Relaxed structures from a DFT study of one Ta atom on free-standing monolayer 1H-MoS2 with a 21.8° tilt boundary of pentagons and heptagons, with S-S bonds

They can include metastable forms and reference structures, such as a clean host or a free molecule. Learned potentials proposed many of the starting structures, and made any amorphous part.

A slab (Mo40S80Ta, net moment 1 μB), relaxed in r2SCAN+rVV10:
121
Lattice="16.932 0 0 0 20.971 0 0 0 17" pbc="T T F"
S 5.451 9.043 6.24
S 13.908 9.044 6.246
S 5.451 11.929 6.24
S 13.909 11.928 6.246
S 12.197 0.001 6.325
S 6.613 1.051 6.275
S 15.123 1.061 6.297
S 4.195 3.058 6.304
S 12.66 3.06 6.3
S 7.264 4.021 6.328
S 15.717 4.044 6.334
S 1.785 5.026 6.323
S 10.253 5.012 6.321
S 4.801 6.067 6.327
S 13.256 6.074 6.326
S 7.912 7.179 6.333
S 16.372 7.188 6.338
S 2.351 8.209 6.28
S 10.814 8.206 6.28
S 8.394 10.486 6.344
S 16.852 10.486 6.346
S 2.351 12.764 6.28
S 10.814 12.767 6.278
S 7.912 13.794 6.333
S 16.372 13.785 6.337
S 4.8 14.906 6.326
S 13.256 14.899 6.325
S 1.785 15.946 6.323
S 10.253 15.961 6.32
S 15.717 16.93 6.334
S 7.264 16.952 6.328
S 4.195 17.914 6.304
S 12.659 17.913 6.3
S 6.612 19.921 6.274
S 15.123 19.912 6.297
S 3.69 0.001 6.367
S 1.214 1.798 6.419
S 9.684 1.774 6.384
S 1.214 19.175 6.419
S 9.684 19.2 6.384
Mo 1.894 0.001 7.888
Mo 10.441 0.002 7.897
Mo 4.794 1.431 7.918
Mo 13.282 1.424 7.901
Mo 7.89 2.303 7.898
Mo 16.329 2.34 7.914
Mo 2.433 3.324 7.897
Mo 10.872 3.288 7.888
Mo 5.431 4.377 7.888
Mo 13.881 4.389 7.888
Mo 0.006 5.43 7.883
Mo 8.479 5.415 7.876
Mo 2.968 6.42 7.871
Mo 11.427 6.417 7.871
Mo 6.08 7.397 7.862
Mo 14.537 7.402 7.867
Mo 0.593 8.679 7.861
Mo 9.061 8.672 7.86
Mo 3.747 9.327 7.852
Mo 12.201 9.33 7.858
Mo 6.486 10.486 7.853
Mo 14.944 10.486 7.858
Mo 3.747 11.646 7.853
Mo 12.201 11.643 7.856
Mo 0.592 12.294 7.861
Mo 9.061 12.3 7.859
Mo 6.08 13.575 7.862
Mo 14.537 13.571 7.867
Mo 2.968 14.553 7.87
Mo 11.427 14.556 7.87
Mo 0.006 15.543 7.883
Mo 8.478 15.557 7.875
Mo 5.43 16.596 7.888
Mo 13.88 16.584 7.888
Mo 2.433 17.649 7.897
Mo 10.872 17.685 7.888
Mo 16.328 18.633 7.914
Mo 7.889 18.669 7.897
Mo 4.793 19.541 7.918
Mo 13.281 19.549 7.901
S 9.691 1.784 9.404
S 7.27 4.041 9.445
S 10.252 5.03 9.435
S 1.788 5.062 9.442
S 4.803 6.094 9.418
S 13.252 6.094 9.423
S 7.909 7.194 9.397
S 16.37 7.208 9.402
S 2.354 8.227 9.44
S 10.812 8.22 9.444
S 8.389 10.487 9.369
S 16.851 10.487 9.373
S 2.354 12.745 9.44
S 10.812 12.753 9.443
S 7.909 13.779 9.397
S 16.37 13.765 9.402
S 4.802 14.879 9.417
S 13.251 14.878 9.422
S 1.788 15.911 9.442
S 10.252 15.943 9.434
S 7.269 16.931 9.445
S 9.69 19.19 9.404
S 3.698 0.001 9.538
S 12.189 0.001 9.475
S 6.637 1.051 9.541
S 15.105 1.066 9.531
S 1.202 1.889 9.464
S 4.208 3.096 9.499
S 12.653 3.076 9.484
S 15.706 4.077 9.455
S 5.448 9.053 9.469
S 13.905 9.053 9.475
S 5.448 11.92 9.469
S 13.904 11.92 9.474
S 15.705 16.896 9.455
S 4.207 17.876 9.499
S 12.652 17.896 9.483
S 1.201 19.084 9.464
S 6.637 19.921 9.541
S 15.105 19.907 9.531
Ta 1.618 0.001 10.76

A slab (Mo40S80Ta, net moment 3 μB), relaxed in r2SCAN+rVV10:
121
Lattice="16.932 0 0 0 20.971 0 0 0 17" pbc="T T F"
S 6.644 1.038 6.842
S 6.645 19.933 6.842
S 3.767 -0.001 6.862
S 12.297 0 6.945
S 15.151 1.4 6.898
S 4.184 3.06 6.913
S 12.668 3.13 6.919
S 15.703 4.349 6.914
S 10.246 5.029 6.938
S 1.812 5.058 6.944
S 13.213 6.166 6.943
S 2.385 8.226 6.914
S 10.793 8.235 6.913
S 5.468 9.04 6.886
S 13.891 9.073 6.877
S 5.468 11.931 6.886
S 13.891 11.898 6.877
S 2.385 12.744 6.914
S 10.793 12.736 6.913
S 13.214 14.805 6.943
S 1.813 15.912 6.943
S 10.247 15.942 6.938
S 15.704 16.622 6.914
S 12.668 17.841 6.919
S 4.185 17.91 6.912
S 15.152 19.571 6.898
S 1.15 1.8 7.028
S 9.747 1.782 6.975
S 7.284 3.965 6.956
S 4.828 6.06 6.955
S 7.913 7.164 6.967
S 16.389 7.314 6.957
S 8.386 10.485 6.982
S 16.853 10.485 6.974
S 16.389 13.657 6.957
S 7.914 13.806 6.967
S 4.828 14.91 6.955
S 7.285 17.005 6.956
S 1.151 19.169 7.027
S 9.747 19.189 6.975
Mo 2.117 -0.001 8.5
Mo 10.484 0 8.5
Ta 16.366 0.001 8.5
Mo 4.816 1.406 8.5
Mo 13.336 1.493 8.5
Mo 7.973 2.225 8.5
Mo 16.274 2.702 8.5
Mo 2.403 3.31 8.5
Mo 10.886 3.309 8.5
Mo 5.439 4.343 8.5
Mo 13.865 4.518 8.5
Mo 8.478 5.386 8.499
Mo 0.045 5.592 8.5
Mo 2.999 6.43 8.499
Mo 11.396 6.448 8.499
Mo 6.094 7.386 8.499
Mo 14.534 7.457 8.499
Mo 0.626 8.734 8.499
Mo 9.048 8.674 8.499
Mo 3.761 9.331 8.499
Mo 12.191 9.331 8.498
Mo 6.495 10.485 8.499
Mo 14.941 10.486 8.499
Mo 3.761 11.639 8.499
Mo 12.192 11.64 8.498
Mo 0.626 12.237 8.499
Mo 9.048 12.297 8.499
Mo 14.535 13.514 8.499
Mo 6.095 13.584 8.499
Mo 2.999 14.541 8.499
Mo 11.396 14.523 8.499
Mo 0.045 15.379 8.5
Mo 8.479 15.585 8.499
Mo 13.865 16.453 8.5
Mo 5.44 16.627 8.5
Mo 2.404 17.66 8.5
Mo 10.886 17.662 8.5
Mo 16.275 18.27 8.5
Mo 7.973 18.745 8.5
Mo 13.337 19.478 8.5
Mo 4.817 19.564 8.5
S 1.15 1.8 9.973
S 9.747 1.782 10.025
S 7.284 3.966 10.043
S 4.828 6.061 10.044
S 7.914 7.165 10.031
S 16.388 7.315 10.041
S 8.386 10.485 10.015
S 16.853 10.485 10.024
S 16.389 13.656 10.042
S 7.914 13.806 10.031
S 4.829 14.909 10.044
S 7.285 17.004 10.043
S 1.151 19.169 9.974
S 9.747 19.189 10.025
S 3.767 -0.001 10.139
S 12.297 0 10.056
S 15.151 1.401 10.102
S 4.184 3.06 10.088
S 12.667 3.131 10.081
S 15.703 4.35 10.086
S 10.246 5.029 10.061
S 1.812 5.059 10.056
S 13.213 6.167 10.055
S 2.385 8.227 10.085
S 10.793 8.235 10.085
S 5.468 9.04 10.112
S 13.891 9.073 10.121
S 5.468 11.931 10.112
S 13.891 11.898 10.121
S 2.385 12.744 10.085
S 10.793 12.736 10.085
S 13.214 14.805 10.055
S 1.813 15.911 10.056
S 10.247 15.941 10.061
S 15.704 16.622 10.086
S 12.668 17.84 10.081
S 4.186 17.91 10.088
S 15.152 19.571 10.103
S 6.644 1.038 10.158
S 6.645 19.933 10.158

A slab (Mo40S80Ta, net moment 3 μB), relaxed in r2SCAN+rVV10:
121
Lattice="16.932 0 0 0 20.971 0 0 0 17" pbc="T T F"
S 12.362 0.008 6.936
S 6.593 1.06 6.881
S 15.032 1.571 6.874
S 4.077 3.019 6.915
S 12.563 3.189 6.923
S 7.194 4.016 6.939
S 15.627 4.441 6.9
S 10.167 5.054 6.945
S 13.141 6.218 6.944
S 2.337 8.212 6.917
S 10.737 8.264 6.909
S 5.427 9.023 6.887
S 13.837 9.116 6.879
S 5.478 11.901 6.888
S 13.905 11.934 6.879
S 2.398 12.698 6.907
S 10.823 12.757 6.906
S 13.289 14.851 6.943
S 1.885 15.825 6.935
S 10.314 15.944 6.943
S 15.806 16.689 6.931
S 7.358 16.951 6.948
S 4.307 17.843 6.906
S 12.754 17.88 6.931
S 15.29 19.625 6.897
S 6.712 19.932 6.875
S 3.734 20.881 6.902
S 1.031 1.625 7.047
S 9.682 1.73 7.009
S 1.731 5.027 6.961
S 4.754 6.043 6.954
S 7.851 7.176 6.963
S 16.327 7.367 6.952
S 8.374 10.483 6.981
S 16.832 10.503 6.972
S 16.417 13.675 6.954
S 7.954 13.776 6.964
S 4.885 14.858 6.953
S 1.339 18.961 6.977
S 9.805 19.189 6.987
Ta 16.144 0.249 8.499
Mo 4.737 1.376 8.501
Mo 13.275 1.572 8.5
Mo 7.859 2.316 8.501
Mo 16.242 2.832 8.5
Mo 2.297 3.236 8.5
Mo 10.796 3.33 8.501
Mo 5.348 4.33 8.501
Mo 13.785 4.576 8.501
Mo 8.398 5.413 8.501
Mo 16.899 5.656 8.501
Mo 2.935 6.411 8.501
Mo 11.323 6.494 8.501
Mo 6.034 7.373 8.501
Mo 14.473 7.508 8.501
Mo 8.999 8.676 8.501
Mo 0.582 8.752 8.501
Mo 3.724 9.312 8.501
Mo 12.134 9.377 8.501
Mo 6.484 10.46 8.501
Mo 14.924 10.511 8.501
Mo 3.76 11.606 8.501
Mo 12.194 11.665 8.501
Mo 0.632 12.239 8.501
Mo 9.082 12.29 8.501
Mo 6.136 13.538 8.501
Mo 14.571 13.535 8.501
Mo 3.053 14.473 8.501
Mo 11.465 14.536 8.501
Mo 0.102 15.381 8.5
Mo 8.541 15.547 8.501
Mo 13.957 16.501 8.5
Mo 5.529 16.561 8.501
Mo 2.534 17.538 8.5
Mo 10.954 17.668 8.5
Mo 16.477 18.34 8.5
Mo 7.996 18.692 8.501
Mo 4.877 19.509 8.501
Mo 13.465 19.513 8.5
Mo 2.023 20.754 8.5
Mo 10.571 20.929 8.5
S 1.031 1.625 9.954
S 9.682 1.73 9.992
S 1.731 5.027 10.04
S 4.753 6.043 10.047
S 7.851 7.176 10.038
S 8.374 10.483 10.021
S 16.832 10.504 10.03
S 16.417 13.676 10.047
S 7.954 13.777 10.037
S 4.885 14.858 10.049
S 1.338 18.961 10.023
S 9.805 19.189 10.013
S 12.362 0.007 10.064
S 6.593 1.06 10.121
S 15.032 1.569 10.126
S 4.077 3.019 10.086
S 12.564 3.188 10.079
S 7.194 4.016 10.063
S 15.627 4.44 10.102
S 10.167 5.054 10.057
S 13.141 6.218 10.058
S 16.327 7.367 10.05
S 2.337 8.212 10.085
S 10.737 8.265 10.092
S 5.427 9.024 10.115
S 13.837 9.116 10.123
S 5.478 11.901 10.115
S 13.905 11.935 10.123
S 2.398 12.699 10.095
S 10.823 12.758 10.096
S 13.289 14.852 10.057
S 1.885 15.825 10.066
S 10.315 15.944 10.058
S 15.806 16.689 10.068
S 7.358 16.951 10.054
S 4.306 17.843 10.094
S 12.755 17.88 10.069
S 15.29 19.625 10.102
S 6.712 19.932 10.126
S 3.734 20.881 10.099
